Relaxed point defects in AlRuO4 (P21/c)

Each is one defect in a periodic cell, named by the atoms that it adds and removes. Nearby atoms may have rearranged, and its site needn't be the most stable one. Unless it was free, the lattice is the bulk crystal's, which may come from another functional.

One interstitial He atom (Al8HeO32Ru8), relaxed in r2SCAN with the lattice free:
49
Lattice="-2.2168 4.4645 4.9273 4.4432 0.0062 -9.8562 -10.793 -0.0114 0.1044" pbc="T T T"
O -0.897 0.892 -8.15
O -6.303 0.905 -8.086
O -3.571 1.332 -8.093
O 1.829 1.348 -8.144
Al -2.059 2.182 -7.369
Ru -4.784 0.007 -7.329
O 0.732 0.894 -5.685
O -1.972 1.317 -5.708
O -4.682 0.886 -5.608
O -7.412 1.313 -5.619
Al -3.152 0.024 -4.919
Ru -0.462 2.251 -4.944
Al -3.209 4.444 -4.874
Ru -5.899 2.217 -4.85
O 1.051 3.155 -4.174
O -1.679 3.582 -4.185
O -4.388 3.151 -4.085
O -7.093 3.573 -4.108
O -2.971 1.049 -3.305
O -8.519 0.899 -3.163
O -0.349 1.352 -3.23
O -5.803 1.339 -3.132
Ru -1.568 0.032 -2.487
Al 1.123 2.234 -2.491
Ru -1.577 4.461 -2.465
He -4.293 -0.002 -2.432
Al -4.302 2.286 -2.424
O -2.789 3.136 -1.701
O -0.057 3.562 -1.707
O -8.19 3.12 -1.649
O -5.463 3.576 -1.643
O -1.498 0.898 -0.761
O -4.241 1.338 -0.752
O -6.91 0.877 -0.683
O -9.625 1.327 -0.695
Al -0.005 0.009 -0.03
Ru -2.705 2.23 0.001
Al -0.006 4.464 -0.012
Ru -8.099 2.231 0.062
O -3.894 3.584 0.746
O -6.563 3.123 0.815
O -1.179 3.135 0.758
O -9.306 3.564 0.824
Al -1.134 2.238 2.449
Ru -9.236 4.43 2.55
O -5.001 3.123 3.195
O -2.285 3.563 3.226
O -10.455 3.11 3.293
O -7.833 3.412 3.368

One interstitial B atom (Al16BO64Ru16, net moment 1 μB), relaxed in r2SCAN with the lattice free:
97
Lattice="-2.1528 8.9833 4.9065 0.0146 17.9689 0.002 -15.0225 17.9579 9.8184" pbc="T T T"
O -1.112 7.607 0.75
O -1.125 3.12 0.76
O -1.09 12.105 0.762
O -2.585 5.875 1.728
O -2.571 10.362 1.73
O -2.581 14.845 1.723
Ru -3.712 13.446 2.447
Al -1.075 15.686 2.446
Ru -3.734 4.495 2.459
Al -1.078 6.735 2.451
Ru -3.697 17.909 2.483
Al -1.075 20.214 2.47
O -2.22 8.094 3.192
O -2.185 12.569 3.21
O -2.133 17.061 3.235
O -2.183 21.563 3.211
O -3.671 9.845 4.164
O -3.645 14.308 4.187
O -6.364 14.817 4.167
O -3.628 18.796 4.21
O -6.355 19.386 4.168
O -3.646 23.307 4.177
Al -2.172 8.986 4.882
Ru -4.809 11.239 4.912
Al -7.49 13.46 4.912
Ru -4.789 15.713 4.911
Al -7.474 18.02 4.905
Ru -4.775 20.195 4.911
Al -7.491 22.453 4.904
Ru -4.822 24.704 4.898
O -5.973 12.611 5.631
O -5.967 17.119 5.605
O -5.957 21.594 5.631
O -5.987 26.082 5.612
O -8.628 12.092 5.683
O -8.621 21.091 5.661
O -3.293 25.583 5.658
O -8.681 25.843 5.81
O -7.443 14.341 6.6
O -10.085 14.84 6.632
O -7.442 18.853 6.598
O -10.081 19.332 6.63
O -7.429 23.326 6.567
O -9.92 28.068 6.594
O -4.79 28.324 6.634
O -10.08 23.872 6.662
O -7.663 27.711 6.685
B -8.897 26.927 6.774
Al -8.561 15.702 7.335
Ru -5.899 17.959 7.346
Ru -11.225 22.465 7.344
Al -8.571 20.213 7.352
Al -8.513 24.53 7.395
Al -8.571 29.344 7.409
Ru -11.274 31.461 7.384
O -9.442 26.229 7.974
O -7.063 16.574 8.066
O -9.71 17.032 8.094
O -7.05 21.065 8.081
O -9.697 21.571 8.115
O -6.995 25.492 8.066
O -7.015 30.044 8.076
O -9.724 30.555 8.136
O -11.126 18.834 9.043
O -8.519 19.341 9.05
O -8.506 32.788 9.04
O -11.16 23.292 9.095
O -11.155 27.801 9.076
O -11.167 32.344 9.103
Al -9.547 17.962 9.673
Ru -12.304 20.196 9.755
Al -14.992 22.419 9.818
Ru -12.323 24.659 9.82
Al -14.98 26.935 9.803
Ru -12.308 29.174 9.816
Al -14.991 31.434 9.817
Ru -12.404 33.701 9.809
O -10.753 25.574 10.503
O -13.486 26.055 10.535
O -13.473 30.58 10.546
O -13.573 35.035 10.52
O -13.482 21.522 10.579
O -14.955 23.326 11.496
O -14.94 27.824 11.501
O -14.941 32.326 11.505
O -15.016 36.822 11.477
Ru -13.426 26.918 12.245
Al -16.078 29.168 12.264
Ru -13.544 35.894 12.275
O -14.612 25.567 12.968
O -14.571 30.055 13.002
O -14.57 34.511 13.005
O -14.569 39.043 12.999
O -16.017 28.282 13.943
O -16.046 41.76 13.92
O -16.013 32.749 13.968
O -16.009 37.281 13.964

One interstitial P atom (Al16O64PRu16, net moment 1 μB), relaxed in r2SCAN with the lattice free:
97
Lattice="-2.1828 -9.0201 4.9121 0.0083 18.0425 0.0078 -6.4078 18.0353 -9.8037" pbc="T T T"
O -6.405 18.945 -8.118
O -6.336 23.435 -8.116
O -6.356 27.943 -8.114
O -6.444 32.449 -8.142
Ru -4.827 22.563 -7.354
Ru -4.918 18.083 -7.333
Al -7.492 24.783 -7.339
Ru -5.003 31.5 -7.327
O -5.99 16.63 -6.617
O -5.993 21.181 -6.622
O -5.981 25.678 -6.628
O -6.037 30.135 -6.622
O -7.445 14.877 -5.654
O -7.459 19.426 -5.666
O -7.446 23.928 -5.68
O -4.726 27.959 -5.655
O -7.485 28.368 -5.666
O -4.774 14.321 -5.576
O -4.784 18.916 -5.597
O -4.713 23.432 -5.606
Ru -5.936 11.214 -4.886
Al -8.562 13.528 -4.897
Ru -5.895 15.764 -4.887
Al -8.574 18.035 -4.872
Al -3.25 18.046 -4.868
Ru -5.95 20.322 -4.887
Ru -5.868 24.844 -4.932
Al -3.347 13.484 -4.696
O -4.305 7.799 -4.219
O -7.053 17.185 -4.167
O -4.334 21.17 -4.158
O -7.135 21.696 -4.187
O -7.064 8.124 -4.13
O -4.328 12.109 -4.114
O -7.062 12.624 -4.146
O -4.353 16.647 -4.141
O -3.208 9.842 -3.208
O -3.162 14.448 -3.175
O -3.136 18.882 -3.241
O -3.324 23.3 -3.153
O -5.749 5.807 -3.065
O -5.807 10.355 -3.137
O -5.827 14.925 -3.146
O -5.827 19.493 -3.142
Al -4.124 8.417 -2.6
Al -4.186 20.174 -2.537
Al -4.319 11.344 -2.434
Al -4.306 15.786 -2.428
Ru -6.989 18.049 -2.447
P -4.565 5.21 -2.259
O -5.201 3.817 -1.8
O -2.719 7.717 -1.755
O -2.71 21.131 -1.767
O -2.756 12.135 -1.743
O -5.444 12.636 -1.702
O -2.772 16.635 -1.726
O -5.408 17.182 -1.734
O -5.516 8.186 -1.618
O -4.307 5.789 -0.868
O -4.228 10.325 -0.813
O -4.248 19.475 -0.801
O -1.49 5.382 -0.724
O -1.459 9.895 -0.733
O -1.531 14.402 -0.733
O -4.27 14.91 -0.7
O -1.536 18.899 -0.736
Al -5.361 13.456 -0.068
Al -5.296 18.098 -0.117
Ru -2.671 2.288 -0.018
Ru -2.615 6.785 -0.008
Ru -2.669 11.274 -0.019
Ru -2.694 15.804 0.011
Al -0.005 18.028 -0.008
O -3.81 -0.801 0.689
O -1.134 3.167 0.745
O -3.871 3.683 0.708
O -3.861 8.109 0.707
O -3.857 12.649 0.709
O -1.145 -1.372 0.762
O -1.107 7.654 0.794
O -1.169 12.149 0.752
O -2.665 -3.113 1.731
O -2.599 1.441 1.706
O -2.581 5.9 1.726
O -2.62 10.37 1.71
Ru -3.754 8.966 2.444
Al -1.099 -2.273 2.459
Ru -3.637 0.018 2.459
Al -1.1 2.314 2.455
Ru -3.752 4.538 2.455
Al -1.124 11.201 2.461
Ru -3.681 13.472 2.477
O -2.177 -5.422 3.235
O -2.162 -0.89 3.238
O -2.23 3.642 3.205
O -2.243 8.114 3.221
Al -2.171 4.563 4.874

One interstitial N atom (Al16NO64Ru16, net moment 1 μB), relaxed in r2SCAN with the lattice free:
97
Lattice="-2.1527 9.0105 4.8993 0.0259 18.039 -0.0217 -15.0595 18.0056 9.8002" pbc="T T T"
Al -0.057 4.466 0.108
O -1.095 7.654 0.724
O -1.098 12.174 0.719
O -1.365 16.833 1.113
O -2.591 5.918 1.714
O -2.575 10.428 1.74
O -2.609 19.435 1.712
N -1.341 16.497 2.32
Ru -3.756 4.519 2.455
Al -1.081 6.778 2.45
Al -1.248 14.43 2.607
O -2.067 12.824 3.118
O -2.106 17.194 3.093
O -2.172 21.648 3.156
O -2.216 8.129 3.265
O -6.333 19.396 4.125
O -3.677 9.832 4.199
O -3.682 14.344 4.165
O -3.628 18.885 4.162
O -3.648 23.439 4.158
Ru -4.927 24.779 4.825
Ru -4.867 11.223 4.906
Al -7.492 13.538 4.895
Ru -4.815 15.775 4.874
Ru -4.808 20.257 4.879
O -6.063 26.16 5.55
O -3.294 12.115 5.633
O -8.648 12.167 5.642
O -5.995 12.647 5.617
O -5.958 17.168 5.613
O -8.64 21.14 5.644
O -6.038 21.639 5.607
O -8.633 16.651 5.657
O -4.867 23.825 6.545
O -7.515 27.947 6.525
O -7.444 14.395 6.579
O -10.115 14.89 6.616
O -7.437 18.893 6.574
O -10.095 19.378 6.604
O -7.527 23.402 6.572
O -10.103 23.928 6.603
O -10.103 28.429 6.581
Al -8.609 15.749 7.308
Ru -11.265 17.998 7.339
Ru -5.917 18.004 7.347
Al -8.582 20.211 7.321
Ru -11.162 22.476 7.309
Ru -6.055 22.505 7.31
Al -8.619 24.855 7.348
Ru -5.966 27.099 7.271
Al -8.582 29.299 7.335
Ru -11.29 13.514 7.353
O -7.112 16.623 8.026
O -7.003 25.648 8.04
O -9.757 17.119 8.092
O -7.078 21.083 8.071
O -9.667 21.623 8.098
O -9.628 26.181 8.111
O -7.043 30.165 8.054
O -9.714 30.643 8.073
O -12.214 25.733 8.192
O -11.203 18.901 9.049
O -8.547 19.36 9.032
O -11.162 23.38 9.041
O -8.51 23.905 9.025
O -8.571 32.887 8.961
O -11.111 27.93 9.055
O -11.19 32.399 9.055
O -13.905 23.781 9.194
Al -14.911 18.211 9.714
Al -9.687 31.508 9.743
Al -9.73 18.01 9.79
Ru -12.325 20.311 9.801
Ru -12.324 24.788 9.774
Al -9.645 27.011 9.763
Ru -12.305 29.248 9.757
Ru -12.373 33.812 9.771
Al -15.041 27.101 9.88
O -13.539 21.628 10.547
O -13.529 26.157 10.511
O -13.466 30.646 10.486
O -10.829 34.692 10.523
O -13.559 35.189 10.463
O -14.917 32.335 11.4
O -14.992 36.946 11.41
O -15.021 23.379 11.541
O -14.968 27.94 11.494
Al -16.07 29.283 12.193
Ru -13.412 36.045 12.221
Al -16.083 38.273 12.214
O -14.552 30.173 12.947
O -14.573 39.145 12.949
O -14.614 25.641 12.962
O -16.044 28.493 13.874
O -16.034 37.368 13.907
O -16.049 41.913 13.907
Al -17.136 40.509 14.62

One interstitial F atom (Al16FO64Ru16, net moment 1 μB), relaxed in r2SCAN with the lattice free:
97
Lattice="-2.1629 -9.0227 4.8816 0.0127 18.0703 0.0502 -6.3789 18.0377 -9.7602" pbc="T T T"
O -6.268 18.88 -8.109
O -6.314 23.486 -8.019
O -6.298 27.999 -8.042
O -6.284 32.581 -7.963
Al -7.331 20.145 -7.4
Al -7.44 15.845 -7.288
Al -7.406 24.911 -7.338
Al -7.423 29.354 -7.263
O -5.906 16.687 -6.566
O -5.867 21.117 -6.622
O -5.899 25.735 -6.562
O -5.899 30.247 -6.545
O -4.675 14.436 -5.555
O -7.393 14.949 -5.588
O -4.682 18.938 -5.561
O -7.367 19.445 -5.628
O -4.722 23.464 -5.554
F -7.462 24.203 -5.561
O -7.366 28.479 -5.586
O -4.672 27.986 -5.543
Ru -5.841 11.315 -4.879
Al -8.512 18.097 -4.858
Al -8.483 27.09 -4.853
Al -8.52 13.561 -4.846
Ru -5.849 15.824 -4.837
Al -3.184 18.069 -4.821
Ru -5.836 20.349 -4.845
Ru -5.724 24.934 -4.788
O -6.948 8.186 -4.153
O -4.217 7.699 -4.062
O -4.309 12.198 -4.111
O -6.999 12.715 -4.139
O -4.303 16.715 -4.08
O -6.998 17.231 -4.127
O -4.287 21.237 -4.09
O -6.966 21.784 -4.065
O -3.101 9.959 -3.167
O -3.132 14.477 -3.18
O -5.708 5.961 -3.104
O -5.757 10.441 -3.14
O -5.773 14.975 -3.106
O -3.111 18.971 -3.149
O -5.758 19.505 -3.119
O -3.088 23.485 -3.134
Ru -6.867 4.568 -2.413
Al -4.204 6.786 -2.406
Ru -6.876 9.022 -2.41
Al -4.268 11.316 -2.423
Ru -6.926 13.558 -2.401
Ru -1.642 13.573 -2.432
Al -4.267 15.854 -2.383
Ru -6.923 18.092 -2.395
Al -4.234 20.347 -2.406
O -5.365 3.66 -1.674
O -2.717 7.661 -1.683
O -2.798 12.206 -1.686
O -2.723 16.689 -1.673
O -2.724 21.214 -1.677
O -5.355 8.172 -1.643
O -5.383 12.689 -1.646
O -5.375 17.22 -1.634
O -1.496 5.391 -0.692
O -4.183 5.907 -0.715
O -1.496 9.937 -0.713
O -4.201 10.424 -0.708
O -4.209 14.953 -0.705
O -1.468 18.96 -0.693
O -4.184 19.468 -0.709
O -1.525 14.412 -0.646
Al -5.323 0.046 0.003
Ru -2.652 2.276 -0.008
Al -5.338 4.539 0.023
Ru -2.654 6.787 0.038
Ru -2.681 11.301 0.03
Al -5.328 13.578 0.047
Ru -2.656 15.828 0.057
Al -0.123 13.6 0.298
O -1.112 -1.353 0.738
O -3.827 -0.845 0.73
O -3.843 3.669 0.721
O -1.089 3.136 0.758
O -1.105 7.708 0.761
O -3.814 8.189 0.757
O -1.112 12.186 0.821
O -3.804 12.715 0.771
O -2.535 1.302 1.641
O -2.57 -3.084 1.745
O -2.57 5.931 1.763
O -2.571 10.455 1.755
Ru -3.734 0.018 2.445
Ru -3.727 -4.49 2.453
Ru -3.732 9.064 2.478
O -2.431 3.227 2.967
O -2.186 -5.369 3.207
O -2.181 -0.84 3.215
O -2.174 8.193 3.212
O -1.627 4.2 3.524

One interstitial S atom (Al16O64Ru16S, net moment 2 μB), relaxed in r2SCAN with the lattice free:
97
Lattice="-2.1581 9.0417 4.907 0.0427 18.1034 -0.0175 -15.0752 18.0582 9.8422" pbc="T T T"
Al -0.07 13.512 0.121
O -1.146 3.181 0.778
O -1.136 12.165 0.765
O -1.079 7.916 0.963
O -2.599 10.423 1.738
O -2.572 14.989 1.721
O -2.566 19.478 1.713
Al -1.057 15.856 2.443
Al -1.071 11.333 2.461
Ru -3.747 13.6 2.456
Al -1.273 5.141 2.605
O -2.058 8.277 3.202
O -2.189 12.677 3.193
O -2.193 17.205 3.246
O -2.141 21.794 3.16
O -3.665 9.916 4.19
O -3.644 14.467 4.189
O -3.659 18.946 4.183
O -3.7 23.43 4.182
Ru -4.859 11.275 4.91
Ru -4.913 15.796 4.884
Ru -4.859 20.309 4.919
Al -7.496 22.62 4.92
Ru -4.81 24.871 4.887
O -6.094 12.641 5.646
O -6.035 17.186 5.61
O -5.976 21.741 5.637
O -3.247 25.77 5.621
O -5.972 26.265 5.622
O -8.674 12.159 5.686
O -8.67 16.723 5.672
O -8.603 21.294 5.683
O -8.633 25.756 5.684
O -7.561 14.437 6.59
O -4.866 14.792 6.597
O -10.128 14.951 6.63
O -7.494 18.995 6.563
O -10.027 19.506 6.622
O -7.423 23.516 6.595
O -10.083 23.975 6.649
O -7.438 28 6.583
O -10.083 28.48 6.614
Ru -5.986 18.128 7.327
Al -8.551 20.404 7.344
Al -8.575 24.882 7.335
Al -8.573 29.311 7.341
Ru -11.156 31.594 7.346
Ru -6.066 31.615 7.335
Al -8.635 15.856 7.371
Ru -11.249 27.099 7.364
Ru -5.907 27.106 7.357
O -7.059 16.688 8.08
O -9.755 17.195 8.114
O -7.059 21.241 8.104
O -9.737 21.706 8.127
O -7.089 25.739 8.073
O -9.744 26.221 8.124
O -7.101 30.202 8.1
O -9.672 30.729 8.12
O -8.524 19.44 9.045
O -8.563 23.957 9.006
O -11.179 32.542 9.044
O -8.525 33.038 9.038
O -11.171 18.956 9.069
O -11.203 23.47 9.099
O -11.193 28.029 9.059
O -8.541 28.459 9.053
O -13.921 32.779 9.192
Ru -12.35 20.315 9.817
Al -9.709 22.579 9.793
Ru -12.366 24.863 9.812
Al -9.702 27.117 9.814
Ru -12.321 29.438 9.794
Al -9.672 36.131 9.812
Ru -12.36 33.856 9.87
Al -15.036 36.241 9.894
O -13.499 21.687 10.534
O -13.502 26.312 10.512
O -13.526 35.26 10.529
O -13.527 30.712 10.598
O -14.942 23.359 11.44
O -14.919 28.115 11.488
O -14.953 37.062 11.514
O -15.018 32.504 11.578
Ru -13.355 27.252 12.2
Al -16.084 38.351 12.236
S -16.091 25.523 12.257
Ru -13.44 31.63 12.277
O -14.736 25.873 12.919
O -14.612 30.245 13.026
O -14.598 34.765 12.988
O -14.604 39.35 12.957
O -16.059 37.588 13.895
O -16.073 28.476 13.976
O -16.067 33.014 13.977
Al -17.167 31.577 14.672
Al -17.091 36.328 14.654
